Relaxed structures from a DFT study of the Si vacancy at the threading edge (a-type) dislocation in SiC (P63mc)

They can include metastable forms and reference structures, such as a clean host or a free molecule. Learned potentials proposed many of the starting structures, and made any amorphous part.

The defect in the dipole's cell (C240Si239, charge +2, net moment 2 μB), relaxed in r2SCAN:
479
Lattice="13.9724 -16.1839 0.0157 16.7774 16.1839 -0.0009 0 0 10.0766" pbc="T T T"
Si 11.862 -3.205 0.007
Si 9.968 -0.533 0.005
Si 12.986 -0.453 0.009
Si 16.047 -0.389 0.023
Si 23.322 -0.298 0.021
Si 7.64 2.07 0.015
Si 10.865 2.234 0.006
Si 13.956 2.302 0.01
Si 16.946 2.365 0.016
Si 9.004 4.904 0.004
Si 12.133 4.992 0.005
Si 18.18 5.136 0.009
Si 4.818 -0.752 0.057
Si 19.195 -0.26 0.086
C 5.965 -3.465 1.841
C 7.389 -1.004 1.789
C 22.602 2.555 1.819
C 14.802 -13.956 1.898
C 10.399 -11.258 1.887
C 13.472 -11.272 1.897
C 16.603 -11.293 1.908
C 8.982 -8.601 1.88
C 12.026 -8.611 1.89
C 15.107 -8.577 1.901
C 18.229 -8.561 1.908
C 21.328 -8.54 1.911
C 7.472 -6.022 1.87
C 10.506 -5.981 1.882
C 13.531 -5.901 1.896
C 16.625 -5.826 1.902
C 19.757 -5.719 1.911
C 22.886 -5.74 1.904
C 8.933 -3.415 1.869
C 3.034 -3.239 1.885
C 11.866 -3.226 1.896
C 14.903 -3.156 1.9
C 24.598 -3.073 1.895
C 18.045 -3.013 1.906
C 21.359 -2.918 1.895
C 4.725 -0.62 1.929
C 1.842 -0.481 1.872
C 10.068 -0.544 1.896
C 13.013 -0.458 1.896
C 16.049 -0.383 1.911
C 26.488 -0.417 1.896
C 29.574 -0.443 1.895
C 23.325 -0.323 1.909
C 19.193 -0.115 1.946
C 7.479 1.958 1.904
C 4.024 2.146 1.891
C 10.804 2.21 1.898
C 28.47 2.249 1.89
C 13.941 2.295 1.896
C 25.418 2.295 1.881
C 16.976 2.392 1.885
C 5.809 4.802 1.897
C 8.964 4.856 1.905
C 12.108 4.969 1.898
C 15.169 5.031 1.887
C 24.165 5.027 1.879
C 18.167 5.085 1.88
C 21.134 5.083 1.872
C 22.697 7.626 1.875
C 10.461 7.667 1.895
C 13.563 7.695 1.889
C 16.618 7.71 1.885
C 19.644 7.691 1.876
C 21.198 10.221 1.869
C 18.179 10.339 1.881
C 12.048 10.387 1.886
C 15.137 10.376 1.884
C 16.816 13.037 1.883
C 13.755 13.062 1.883
Si 13.171 -14.857 2.527
Si 11.894 -12.163 2.524
Si 14.991 -12.173 2.526
Si 10.485 -9.498 2.522
Si 13.555 -9.491 2.526
Si 16.657 -9.478 2.528
Si 19.784 -9.506 2.529
Si 8.996 -6.868 2.519
Si 5.934 -6.833 2.517
Si 12.033 -6.846 2.523
Si 15.096 -6.774 2.527
Si 18.212 -6.705 2.529
Si 21.319 -6.672 2.53
Si 7.458 -4.308 2.51
Si 4.447 -4.245 2.51
Si 10.451 -4.241 2.519
Si 13.428 -4.115 2.526
Si 16.524 -4.009 2.53
Si 26.128 -4.005 2.528
Si 22.953 -3.906 2.528
Si 19.714 -3.843 2.535
Si 5.978 -1.766 2.516
Si 8.829 -1.696 2.522
Si 3.208 -1.473 2.535
Si 11.616 -1.44 2.529
Si 14.611 -1.37 2.529
Si 24.854 -1.302 2.527
Si 27.977 -1.347 2.527
Si 17.749 -1.202 2.543
Si 21.633 -1.123 2.522
Si 5.502 1.096 2.51
Si 9.339 1.167 2.523
Si 2.312 1.276 2.511
Si 12.49 1.314 2.523
Si 15.564 1.385 2.532
Si 23.812 1.427 2.533
Si 26.872 1.353 2.524
Si 18.618 1.636 2.527
Si 7.404 3.862 2.512
Si 4.172 3.951 2.509
Si 10.6 4.013 2.517
Si 13.695 4.085 2.523
Si 25.615 4.064 2.518
Si 16.707 4.156 2.52
Si 19.652 4.177 2.508
Si 22.619 4.215 2.531
Si 8.918 6.715 2.519
Si 12.034 6.776 2.52
Si 15.103 6.808 2.522
Si 18.136 6.831 2.524
Si 21.15 6.821 2.522
Si 24.216 6.757 2.52
Si 19.662 9.418 2.518
Si 10.47 9.499 2.516
Si 13.583 9.484 2.517
Si 16.642 9.472 2.519
Si 15.253 12.149 2.516
Si 18.27 12.093 2.519
Si 17.054 14.809 2.514
C 5.974 -1.834 4.323
C 13.236 -14.864 4.424
C 11.924 -12.171 4.419
C 15.018 -12.18 4.425
C 10.495 -9.506 4.413
C 13.565 -9.498 4.421
C 16.667 -9.484 4.43
C 19.786 -9.518 4.437
C 8.995 -6.88 4.402
C 12.029 -6.854 4.414
C 5.937 -6.835 4.397
C 15.091 -6.785 4.426
C 18.214 -6.709 4.435
C 21.321 -6.676 4.437
C 4.444 -4.269 4.38
C 7.457 -4.327 4.384
C 10.431 -4.252 4.4
C 13.4 -4.132 4.42
C 16.5 -4.03 4.432
C 26.149 -4.013 4.43
C 22.946 -3.882 4.44
C 19.72 -3.813 4.442
C 8.783 -1.715 4.394
C 3.247 -1.506 4.407
C 11.552 -1.47 4.419
C 14.534 -1.395 4.423
C 28.043 -1.359 4.42
C 17.63 -1.266 4.424
C 24.949 -1.315 4.412
C 21.748 -1.031 4.419
C 5.583 1.091 4.426
C 9.273 1.167 4.43
C 2.379 1.272 4.418
C 12.406 1.303 4.425
C 26.954 1.342 4.414
C 15.445 1.371 4.425
C 23.971 1.415 4.4
C 18.352 1.584 4.406
C 4.191 3.94 4.416
C 7.402 3.857 4.42
C 10.58 4.002 4.421
C 13.667 4.072 4.421
C 25.645 4.054 4.412
C 16.678 4.152 4.414
C 19.68 4.231 4.393
C 22.633 4.163 4.402
C 8.916 6.706 4.421
C 24.217 6.74 4.404
C 12.026 6.769 4.42
C 15.095 6.8 4.415
C 18.128 6.822 4.405
C 21.169 6.824 4.396
C 19.662 9.403 4.396
C 10.468 9.499 4.42
C 13.59 9.477 4.414
C 16.648 9.463 4.406
C 15.279 12.138 4.408
C 18.288 12.076 4.398
C 17.111 14.795 4.409
C 20.769 0.1 4.639
C 21.1 1.433 4.671
Si 14.848 -13.963 5.049
Si 10.425 -11.264 5.043
Si 13.493 -11.279 5.044
Si 16.614 -11.3 5.044
Si 8.987 -8.614 5.041
Si 12.033 -8.618 5.043
Si 15.109 -8.587 5.045
Si 18.228 -8.568 5.048
Si 21.327 -8.548 5.05
Si 7.475 -6.036 5.036
Si 10.499 -5.994 5.041
Si 13.521 -5.916 5.044
Si 16.61 -5.843 5.047
Si 19.755 -5.729 5.048
Si 22.89 -5.741 5.049
Si 5.955 -3.516 5.035
Si 8.914 -3.445 5.042
Si 3.048 -3.268 5.031
Si 11.836 -3.25 5.044
Si 14.862 -3.173 5.047
Si 24.638 -3.077 5.05
Si 4.8 -0.671 5.007
Si 29.643 -0.451 5.05
Si 26.585 -0.424 5.041
Si 23.521 -0.319 5.016
Si 18.901 -0.088 5.048
Si 7.489 2.018 5.049
Si 4.062 2.138 5.04
Si 10.766 2.206 5.048
Si 28.53 2.24 5.045
Si 13.862 2.28 5.049
Si 25.511 2.289 5.04
Si 22.598 2.415 5.036
Si 5.805 4.809 5.035
Si 8.967 4.861 5.032
Si 12.093 4.962 5.04
Si 15.145 5.028 5.045
Si 24.178 4.999 5.039
Si 18.149 5.087 5.037
Si 21.176 5.107 5.029
Si 22.71 7.631 5.036
Si 10.461 7.665 5.035
Si 13.561 7.692 5.039
Si 16.612 7.708 5.038
Si 19.647 7.682 5.038
Si 21.194 10.204 5.035
Si 18.186 10.327 5.034
Si 12.062 10.382 5.035
Si 15.149 10.37 5.035
Si 16.847 13.026 5.034
Si 13.792 13.055 5.032
Si 17.995 -3.041 5.052
Si 21.376 -2.896 5.059
Si 7.308 -1.074 5.126
Si 9.989 -0.568 5.064
Si 1.907 -0.494 5.055
Si 12.929 -0.475 5.053
Si 15.938 -0.399 5.052
Si 16.828 2.398 5.053
Si 19.715 2.544 5.098
C 14.845 -13.963 6.942
C 10.422 -11.251 6.929
C 13.488 -11.27 6.934
C 16.612 -11.301 6.939
C 8.994 -8.583 6.92
C 12.031 -8.6 6.929
C 15.108 -8.582 6.938
C 18.228 -8.573 6.946
C 21.328 -8.547 6.948
C 7.479 -6 6.91
C 10.494 -5.954 6.921
C 13.52 -5.898 6.934
C 16.613 -5.843 6.944
C 19.748 -5.735 6.946
C 22.873 -5.725 6.948
C 5.948 -3.497 6.893
C 8.882 -3.361 6.903
C 3.041 -3.269 6.901
C 11.821 -3.223 6.927
C 14.865 -3.165 6.938
C 18.004 -3.062 6.949
C 24.59 -3.062 6.944
C 5.14 -0.776 6.874
C 6.782 -0.809 6.889
C 9.819 -0.556 6.936
C 2.03 -0.502 6.937
C 12.881 -0.47 6.938
C 29.666 -0.45 6.938
C 15.917 -0.411 6.94
C 26.581 -0.423 6.931
C 18.906 -0.287 6.934
C 23.52 -0.336 6.898
C 4.084 2.125 6.936
C 7.583 2.085 6.939
C 10.802 2.224 6.943
C 28.522 2.245 6.933
C 13.886 2.289 6.94
C 25.501 2.296 6.926
C 16.876 2.358 6.947
C 22.62 2.543 6.899
C 19.734 2.594 6.948
C 5.822 4.796 6.935
C 8.991 4.895 6.928
C 12.11 4.982 6.933
C 15.167 5.03 6.933
C 18.159 5.117 6.92
C 24.191 5.051 6.915
C 21.172 5.178 6.896
C 10.464 7.683 6.931
C 13.565 7.704 6.929
C 16.613 7.727 6.921
C 19.642 7.714 6.911
C 22.714 7.672 6.911
C 21.191 10.228 6.907
C 18.18 10.344 6.913
C 12.049 10.397 6.929
C 15.143 10.386 6.922
C 16.843 13.037 6.917
C 13.773 13.065 6.921
C 21.299 -2.849 6.956
Si 7.35 -2.57 7.546
Si 4.58 -2.484 7.541
Si 21.198 3.491 7.54
Si 16.495 -13.1 7.572
Si 13.335 -13.047 7.567
Si 11.975 -10.37 7.564
Si 15.066 -10.383 7.566
Si 18.217 -10.427 7.569
Si 8.951 -10.317 7.562
Si 7.481 -7.715 7.558
Si 10.514 -7.71 7.561
Si 13.559 -7.69 7.564
Si 16.655 -7.665 7.567
Si 19.771 -7.608 7.568
Si 22.871 -7.585 7.57
Si 5.953 -5.183 7.554
Si 8.964 -5.108 7.56
Si 11.968 -5.01 7.562
Si 15.023 -4.964 7.565
Si 18.132 -4.878 7.566
Si 24.484 -4.864 7.565
Si 21.303 -4.768 7.565
Si 10.256 -2.338 7.56
Si 13.264 -2.26 7.564
Si 16.332 -2.196 7.567
Si 26.248 -2.195 7.563
Si 23.063 -2.081 7.562
Si 19.495 -2.044 7.567
Si 3.747 0.349 7.563
Si 8.112 0.337 7.568
Si 0.547 0.45 7.557
Si 11.249 0.446 7.571
Si 14.309 0.508 7.572
Si 25.14 0.533 7.561
Si 28.193 0.478 7.566
Si 17.308 0.583 7.593
Si 20.098 0.899 7.564
Si 22.314 0.851 7.558
Si 5.825 2.93 7.571
Si 9.127 3.089 7.563
Si 12.288 3.19 7.567
Si 27.055 3.169 7.565
Si 15.328 3.252 7.574
Si 24.121 3.324 7.556
Si 18.242 3.396 7.572
Si 7.383 5.774 7.556
Si 10.518 5.86 7.558
Si 13.614 5.917 7.562
Si 16.639 5.979 7.56
Si 19.654 6.002 7.558
Si 22.707 5.961 7.557
Si 21.183 8.517 7.556
Si 12.017 8.597 7.556
Si 15.094 8.615 7.557
Si 18.138 8.601 7.555
Si 19.724 11.168 7.552
Si 13.629 11.286 7.553
Si 16.699 11.268 7.553
Si 18.418 13.908 7.552
Si 15.373 13.961 7.55
C 8.935 -10.311 9.444
C 7.481 -7.7 9.438
C 10.513 -7.701 9.448
C 5.956 -5.151 9.427
C 8.979 -5.091 9.44
C 4.525 -2.465 9.43
C 7.407 -2.539 9.399
C 3.563 0.377 9.434
C 8.308 0.367 9.421
C 22.038 0.864 9.443
C 24.083 3.33 9.424
C 21.205 3.546 9.412
C 16.657 5.981 9.446
C 19.656 6.017 9.437
C 22.706 5.976 9.435
C 21.186 8.528 9.437
C 18.135 8.609 9.443
C 19.712 11.177 9.443
C 13.611 11.293 9.449
C 16.683 11.278 9.447
C 18.369 13.921 9.444
C 15.325 13.969 9.446
C 14.422 -15.722 9.458
C 16.465 -13.091 9.473
C 13.294 -13.038 9.461
C 11.957 -10.363 9.456
C 15.054 -10.376 9.467
C 18.218 -10.431 9.476
C 13.558 -7.678 9.461
C 16.66 -7.658 9.47
C 19.771 -7.597 9.475
C 22.872 -7.581 9.475
C 11.982 -4.99 9.457
C 15.041 -4.948 9.464
C 18.148 -4.863 9.471
C 24.47 -4.858 9.466
C 21.307 -4.769 9.472
C 10.302 -2.312 9.452
C 13.316 -2.242 9.46
C 16.392 -2.179 9.469
C 26.198 -2.188 9.462
C 23.012 -2.083 9.466
C 19.581 -2.046 9.487
C 11.361 0.468 9.454
C 14.414 0.527 9.463
C 25.004 0.542 9.46
C 28.106 0.485 9.459
C 17.476 0.609 9.48
C 20.44 0.897 9.479
C 5.83 2.88 9.471
C 9.155 3.094 9.476
C 12.334 3.203 9.465
C 27.009 3.179 9.452
C 15.384 3.269 9.46
C 18.294 3.399 9.458
C 7.384 5.773 9.464
C 10.528 5.865 9.464
C 13.631 5.925 9.456
C 12.015 8.602 9.455
C 15.094 8.621 9.45
Si 19.825 2.576 9.954
Si 14.787 -13.957 10.085
Si 13.464 -11.263 10.084
Si 16.592 -11.292 10.087
Si 10.399 -11.242 10.08
Si 8.987 -8.576 10.078
Si 12.025 -8.593 10.081
Si 15.102 -8.573 10.084
Si 18.226 -8.567 10.086
Si 21.328 -8.539 10.088
Si 7.479 -5.982 10.074
Si 10.504 -5.95 10.077
Si 13.531 -5.886 10.082
Si 16.623 -5.83 10.083
Si 19.747 -5.737 10.086
Si 22.878 -5.733 10.08
Si 5.951 -3.438 10.052
Si 8.915 -3.352 10.069
Si 3.006 -3.26 10.079
Si 14.906 -3.146 10.084
Si 24.567 -3.054 10.075
Si 18.042 -3.039 10.085
Si 21.312 -2.911 10.064
Si 7.12 -0.832 10.076
Si 1.894 -0.491 10.064
Si 26.481 -0.41 10.083
Si 29.58 -0.441 10.084
Si 4.019 2.126 10.072
Si 25.436 2.309 10.08
Si 28.464 2.253 10.082
Si 22.557 2.538 10.067
Si 5.821 4.797 10.072
Si 15.189 5.043 10.08
Si 24.172 5.053 10.079
Si 21.176 5.203 10.082
Si 10.471 7.687 10.074
Si 13.569 7.712 10.076
Si 16.617 7.734 10.078
Si 19.645 7.732 10.076
Si 22.716 7.682 10.076
Si 21.194 10.248 10.072
Si 12.041 10.404 10.069
Si 15.131 10.393 10.073
Si 18.168 10.351 10.075
Si 16.805 13.048 10.073
Si 13.739 13.076 10.069

The defect in the dipole's cell (C240Si239, charge +1, net moment 1 μB), relaxed in r2SCAN:
479
Lattice="13.9724 -16.1839 0.0157 16.7774 16.1839 -0.0009 0 0 10.0766" pbc="T T T"
Si 3.003 -3.27 0.004
Si 8.899 -3.332 0.008
Si 11.85 -3.2 0.008
Si 9.952 -0.525 0.007
Si 12.973 -0.45 0.009
Si 16.039 -0.389 0.02
Si 23.323 -0.298 0.02
Si 4.043 2.111 0.009
Si 7.655 2.098 0.024
Si 10.863 2.239 0.006
Si 13.953 2.301 0.008
Si 16.944 2.363 0.014
Si 9.013 4.914 0.002
Si 18.182 5.133 0.009
Si 4.802 -0.772 0.075
Si 7.111 -0.801 0.109
Si 19.191 -0.26 0.084
C 5.952 -3.477 1.848
C 22.608 2.554 1.818
C 14.828 -13.966 1.897
C 10.405 -11.259 1.887
C 13.482 -11.276 1.896
C 16.622 -11.309 1.906
C 8.985 -8.6 1.882
C 12.027 -8.608 1.892
C 15.112 -8.582 1.9
C 18.23 -8.558 1.905
C 21.33 -8.532 1.908
C 7.472 -6.021 1.875
C 10.497 -5.965 1.887
C 13.527 -5.9 1.895
C 16.621 -5.825 1.9
C 19.754 -5.716 1.908
C 22.886 -5.736 1.902
C 8.903 -3.368 1.884
C 3.016 -3.268 1.885
C 11.853 -3.223 1.896
C 14.893 -3.155 1.899
C 24.597 -3.072 1.893
C 18.039 -3.012 1.904
C 21.357 -2.917 1.892
C 7.295 -0.762 1.935
C 4.671 -0.684 1.925
C 1.825 -0.495 1.873
C 10.042 -0.546 1.887
C 12.997 -0.457 1.895
C 16.041 -0.384 1.909
C 26.487 -0.417 1.895
C 29.569 -0.446 1.894
C 23.325 -0.322 1.907
C 19.188 -0.115 1.944
C 4.101 2.099 1.895
C 7.516 2.061 1.904
C 10.804 2.214 1.897
C 28.482 2.246 1.889
C 13.939 2.294 1.894
C 25.426 2.294 1.88
C 16.974 2.39 1.884
C 5.819 4.819 1.893
C 8.983 4.889 1.902
C 12.113 4.973 1.895
C 15.17 5.029 1.886
C 24.169 5.026 1.88
C 18.167 5.08 1.88
C 21.136 5.08 1.872
C 22.699 7.623 1.877
C 10.467 7.68 1.892
C 13.565 7.696 1.887
C 16.616 7.704 1.884
C 19.643 7.683 1.877
C 21.192 10.21 1.873
C 18.172 10.326 1.881
C 12.049 10.391 1.884
C 15.135 10.373 1.883
C 16.809 13.029 1.884
C 13.752 13.061 1.882
Si 13.189 -14.861 2.524
Si 11.903 -12.164 2.522
Si 15.008 -12.183 2.522
Si 10.488 -9.496 2.523
Si 13.558 -9.492 2.525
Si 16.665 -9.489 2.525
Si 19.786 -9.504 2.524
Si 8.993 -6.863 2.522
Si 5.933 -6.833 2.52
Si 12.025 -6.837 2.524
Si 15.093 -6.776 2.525
Si 18.208 -6.705 2.526
Si 21.318 -6.669 2.527
Si 4.444 -4.253 2.513
Si 7.448 -4.3 2.514
Si 10.419 -4.212 2.521
Si 13.413 -4.112 2.525
Si 16.515 -4.008 2.527
Si 26.128 -4.003 2.526
Si 22.951 -3.904 2.526
Si 19.709 -3.842 2.532
Si 5.974 -1.775 2.509
Si 8.73 -1.62 2.521
Si 3.183 -1.505 2.531
Si 11.585 -1.437 2.523
Si 14.595 -1.367 2.527
Si 24.854 -1.301 2.525
Si 27.977 -1.347 2.525
Si 17.741 -1.202 2.54
Si 21.632 -1.123 2.52
Si 5.713 0.972 2.47
Si 9.305 1.178 2.507
Si 2.36 1.256 2.503
Si 12.48 1.317 2.519
Si 15.558 1.384 2.53
Si 23.818 1.428 2.531
Si 26.881 1.353 2.522
Si 18.616 1.635 2.525
Si 4.206 3.916 2.499
Si 7.423 3.897 2.5
Si 10.602 4.018 2.513
Si 13.695 4.084 2.52
Si 25.621 4.065 2.518
Si 16.706 4.153 2.519
Si 19.653 4.175 2.508
Si 22.623 4.215 2.531
Si 8.927 6.727 2.515
Si 12.035 6.779 2.517
Si 15.102 6.805 2.52
Si 18.135 6.827 2.524
Si 21.152 6.82 2.523
Si 24.219 6.758 2.521
Si 19.659 9.411 2.52
Si 10.472 9.505 2.513
Si 13.582 9.484 2.515
Si 16.638 9.465 2.519
Si 15.25 12.146 2.515
Si 18.262 12.078 2.519
Si 17.049 14.805 2.513
C 5.955 -1.864 4.326
C 13.247 -14.867 4.422
C 11.93 -12.172 4.418
C 15.029 -12.186 4.422
C 10.497 -9.506 4.414
C 13.567 -9.5 4.42
C 16.673 -9.491 4.427
C 19.789 -9.514 4.433
C 8.993 -6.881 4.405
C 12.024 -6.851 4.415
C 5.936 -6.839 4.4
C 15.089 -6.786 4.425
C 18.212 -6.707 4.432
C 21.32 -6.671 4.434
C 4.438 -4.282 4.386
C 7.451 -4.33 4.39
C 10.414 -4.241 4.405
C 13.39 -4.131 4.42
C 16.493 -4.028 4.43
C 26.147 -4.012 4.428
C 22.944 -3.879 4.438
C 19.717 -3.811 4.439
C 8.754 -1.697 4.401
C 3.228 -1.528 4.406
C 11.536 -1.465 4.417
C 14.525 -1.393 4.421
C 28.042 -1.361 4.419
C 17.625 -1.265 4.422
C 24.949 -1.315 4.41
C 21.748 -1.031 4.417
C 5.654 1.055 4.414
C 9.272 1.177 4.423
C 2.4 1.259 4.414
C 12.405 1.306 4.422
C 26.96 1.341 4.413
C 15.444 1.371 4.423
C 23.974 1.416 4.399
C 18.352 1.584 4.405
C 4.21 3.926 4.41
C 7.413 3.872 4.415
C 10.583 4.008 4.417
C 13.668 4.072 4.419
C 16.679 4.15 4.413
C 25.65 4.053 4.412
C 19.682 4.229 4.393
C 22.636 4.162 4.403
C 8.92 6.715 4.418
C 24.219 6.738 4.406
C 12.026 6.772 4.417
C 15.094 6.798 4.414
C 18.127 6.817 4.405
C 21.171 6.821 4.397
C 19.658 9.395 4.397
C 10.468 9.504 4.418
C 13.587 9.477 4.413
C 16.643 9.457 4.406
C 15.274 12.135 4.407
C 18.28 12.065 4.398
C 17.105 14.788 4.408
C 20.768 0.1 4.637
C 21.101 1.433 4.67
Si 14.869 -13.971 5.044
Si 10.431 -11.264 5.043
Si 13.503 -11.282 5.042
Si 16.631 -11.314 5.039
Si 8.989 -8.613 5.042
Si 12.034 -8.616 5.043
Si 15.113 -8.592 5.043
Si 18.231 -8.57 5.044
Si 21.328 -8.545 5.046
Si 7.473 -6.033 5.04
Si 10.491 -5.984 5.043
Si 13.516 -5.914 5.043
Si 16.607 -5.842 5.045
Si 19.753 -5.728 5.045
Si 22.889 -5.739 5.046
Si 5.949 -3.521 5.044
Si 8.892 -3.422 5.047
Si 3.042 -3.282 5.032
Si 11.821 -3.242 5.043
Si 14.851 -3.172 5.045
Si 24.637 -3.076 5.048
Si 17.989 -3.04 5.05
Si 4.787 -0.701 4.999
Si 12.913 -0.473 5.049
Si 29.645 -0.454 5.049
Si 15.929 -0.399 5.05
Si 26.587 -0.424 5.039
Si 23.522 -0.319 5.014
Si 18.899 -0.089 5.045
Si 7.502 2.018 5.039
Si 4.104 2.112 5.021
Si 10.761 2.207 5.04
Si 28.541 2.238 5.043
Si 13.858 2.279 5.045
Si 25.517 2.288 5.039
Si 22.601 2.414 5.035
Si 5.817 4.807 5.03
Si 8.969 4.866 5.028
Si 12.092 4.963 5.037
Si 15.144 5.026 5.043
Si 24.182 4.999 5.04
Si 18.149 5.084 5.037
Si 21.178 5.105 5.029
Si 22.712 7.63 5.038
Si 10.462 7.669 5.032
Si 13.56 7.691 5.037
Si 16.611 7.704 5.038
Si 19.647 7.677 5.039
Si 21.192 10.198 5.038
Si 18.183 10.32 5.034
Si 12.061 10.383 5.033
Si 15.147 10.367 5.034
Si 16.844 13.021 5.033
Si 13.791 13.054 5.03
Si 21.374 -2.896 5.057
Si 7.266 -1.021 5.096
Si 9.966 -0.563 5.064
Si 1.907 -0.503 5.054
Si 16.827 2.396 5.051
Si 19.716 2.543 5.097
C 14.855 -13.967 6.939
C 10.427 -11.252 6.929
C 13.494 -11.272 6.932
C 16.622 -11.306 6.935
C 8.996 -8.583 6.922
C 12.032 -8.599 6.93
C 15.11 -8.584 6.936
C 18.23 -8.571 6.943
C 21.33 -8.542 6.945
C 7.478 -6 6.915
C 10.489 -5.949 6.924
C 13.517 -5.898 6.933
C 16.611 -5.842 6.942
C 19.746 -5.732 6.944
C 22.873 -5.722 6.945
C 5.949 -3.498 6.905
C 8.867 -3.351 6.913
C 3.035 -3.279 6.902
C 11.813 -3.22 6.927
C 14.859 -3.164 6.936
C 17.999 -3.061 6.947
C 24.59 -3.061 6.942
C 5.128 -0.783 6.874
C 6.769 -0.807 6.888
C 2.027 -0.509 6.936
C 9.808 -0.549 6.941
C 12.875 -0.467 6.936
C 29.666 -0.453 6.937
C 15.913 -0.411 6.938
C 26.581 -0.423 6.929
C 18.905 -0.287 6.931
C 23.52 -0.335 6.897
C 4.102 2.116 6.924
C 7.588 2.091 6.936
C 10.803 2.228 6.936
C 28.528 2.244 6.932
C 13.886 2.289 6.937
C 25.505 2.295 6.925
C 16.877 2.356 6.945
C 22.623 2.542 6.899
C 19.737 2.593 6.948
C 5.828 4.8 6.931
C 8.996 4.903 6.924
C 12.112 4.984 6.929
C 15.168 5.028 6.932
C 18.161 5.113 6.92
C 24.194 5.05 6.916
C 21.175 5.176 6.896
C 10.467 7.688 6.928
C 13.566 7.704 6.927
C 16.613 7.723 6.92
C 19.643 7.709 6.912
C 22.717 7.669 6.913
C 21.191 10.223 6.911
C 18.178 10.337 6.914
C 12.049 10.399 6.927
C 15.142 10.383 6.922
C 16.841 13.032 6.916
C 13.772 13.064 6.919
C 21.298 -2.848 6.953
Si 4.575 -2.491 7.544
Si 21.2 3.49 7.54
Si 15.374 13.959 7.549
Si 16.515 -13.109 7.568
Si 13.347 -13.05 7.565
Si 11.981 -10.37 7.563
Si 15.075 -10.388 7.564
Si 18.224 -10.429 7.566
Si 8.955 -10.316 7.562
Si 7.483 -7.712 7.562
Si 10.514 -7.704 7.563
Si 13.56 -7.69 7.563
Si 16.656 -7.666 7.564
Si 19.771 -7.607 7.565
Si 22.872 -7.583 7.567
Si 5.952 -5.18 7.562
Si 8.957 -5.096 7.566
Si 11.962 -5.005 7.562
Si 15.018 -4.963 7.564
Si 18.128 -4.878 7.563
Si 24.484 -4.862 7.563
Si 21.301 -4.767 7.562
Si 7.338 -2.545 7.568
Si 10.243 -2.331 7.564
Si 13.254 -2.258 7.562
Si 16.325 -2.196 7.565
Si 26.248 -2.195 7.561
Si 23.063 -2.08 7.56
Si 19.49 -2.044 7.564
Si 3.751 0.342 7.565
Si 8.089 0.337 7.585
Si 0.552 0.446 7.557
Si 11.238 0.449 7.57
Si 14.301 0.507 7.57
Si 25.143 0.534 7.56
Si 28.197 0.477 7.565
Si 17.304 0.581 7.591
Si 20.098 0.897 7.563
Si 22.315 0.851 7.557
Si 5.838 2.928 7.569
Si 9.13 3.092 7.559
Si 12.286 3.19 7.563
Si 27.062 3.169 7.564
Si 15.326 3.25 7.572
Si 24.125 3.324 7.556
Si 18.243 3.393 7.571
Si 7.387 5.776 7.553
Si 10.521 5.863 7.555
Si 13.615 5.917 7.56
Si 16.639 5.976 7.559
Si 19.656 5.999 7.559
Si 22.711 5.96 7.558
Si 21.185 8.515 7.558
Si 12.018 8.598 7.554
Si 15.095 8.613 7.556
Si 18.138 8.597 7.556
Si 19.723 11.162 7.554
Si 13.63 11.285 7.551
Si 16.699 11.264 7.553
Si 18.418 13.903 7.552
C 8.939 -10.311 9.445
C 7.482 -7.699 9.442
C 5.955 -5.151 9.433
C 8.973 -5.079 9.449
C 4.517 -2.477 9.427
C 7.396 -2.504 9.434
C 3.559 0.369 9.433
C 8.29 0.376 9.442
C 22.039 0.863 9.442
C 24.087 3.329 9.424
C 21.207 3.544 9.412
C 16.658 5.977 9.445
C 19.658 6.013 9.437
C 22.709 5.974 9.437
C 21.188 8.524 9.439
C 15.096 8.619 9.449
C 18.135 8.602 9.443
C 19.709 11.167 9.443
C 13.612 11.293 9.447
C 16.682 11.273 9.447
C 18.366 13.914 9.443
C 15.324 13.966 9.445
C 14.422 -15.727 9.457
C 16.483 -13.1 9.471
C 13.304 -13.041 9.461
C 11.963 -10.363 9.456
C 15.063 -10.381 9.466
C 18.224 -10.428 9.473
C 10.513 -7.696 9.451
C 13.56 -7.679 9.461
C 16.66 -7.657 9.467
C 19.772 -7.594 9.472
C 22.875 -7.576 9.472
C 11.978 -4.988 9.457
C 15.037 -4.947 9.462
C 18.145 -4.862 9.469
C 24.47 -4.856 9.463
C 21.306 -4.767 9.469
C 10.296 -2.306 9.453
C 13.309 -2.24 9.459
C 16.386 -2.179 9.467
C 26.198 -2.188 9.46
C 23.011 -2.083 9.464
C 19.577 -2.046 9.485
C 11.354 0.472 9.453
C 14.408 0.526 9.462
C 25.006 0.542 9.459
C 28.107 0.484 9.458
C 17.472 0.607 9.478
C 20.44 0.894 9.478
C 5.842 2.888 9.466
C 9.167 3.109 9.467
C 12.336 3.206 9.462
C 27.015 3.178 9.451
C 15.385 3.267 9.458
C 18.295 3.395 9.457
C 7.39 5.78 9.46
C 10.536 5.874 9.46
C 13.635 5.926 9.454
C 12.019 8.606 9.452
Si 19.827 2.574 9.952
Si 14.803 -13.962 10.084
Si 13.473 -11.265 10.083
Si 16.604 -11.301 10.086
Si 10.405 -11.242 10.08
Si 8.989 -8.573 10.08
Si 12.026 -8.59 10.081
Si 15.105 -8.577 10.082
Si 18.228 -8.568 10.083
Si 21.33 -8.537 10.085
Si 7.478 -5.977 10.08
Si 10.497 -5.939 10.081
Si 13.527 -5.884 10.081
Si 16.619 -5.829 10.081
Si 19.745 -5.736 10.083
Si 22.878 -5.731 10.078
Si 5.949 -3.434 10.063
Si 14.897 -3.144 10.083
Si 24.567 -3.053 10.073
Si 18.035 -3.039 10.082
Si 21.309 -2.91 10.062
Si 1.896 -0.496 10.066
Si 26.483 -0.41 10.081
Si 29.583 -0.443 10.083
Si 25.442 2.309 10.079
Si 28.474 2.252 10.081
Si 22.561 2.537 10.066
Si 5.828 4.798 10.07
Si 12.135 4.994 10.078
Si 15.19 5.04 10.078
Si 24.177 5.053 10.08
Si 21.179 5.202 10.083
Si 10.475 7.692 10.072
Si 13.571 7.712 10.074
Si 16.617 7.73 10.077
Si 19.647 7.728 10.077
Si 22.719 7.682 10.078
Si 21.196 10.246 10.076
Si 18.168 10.344 10.076
Si 12.043 10.406 10.067
Si 15.132 10.392 10.072
Si 16.805 13.044 10.074
Si 13.74 13.076 10.068
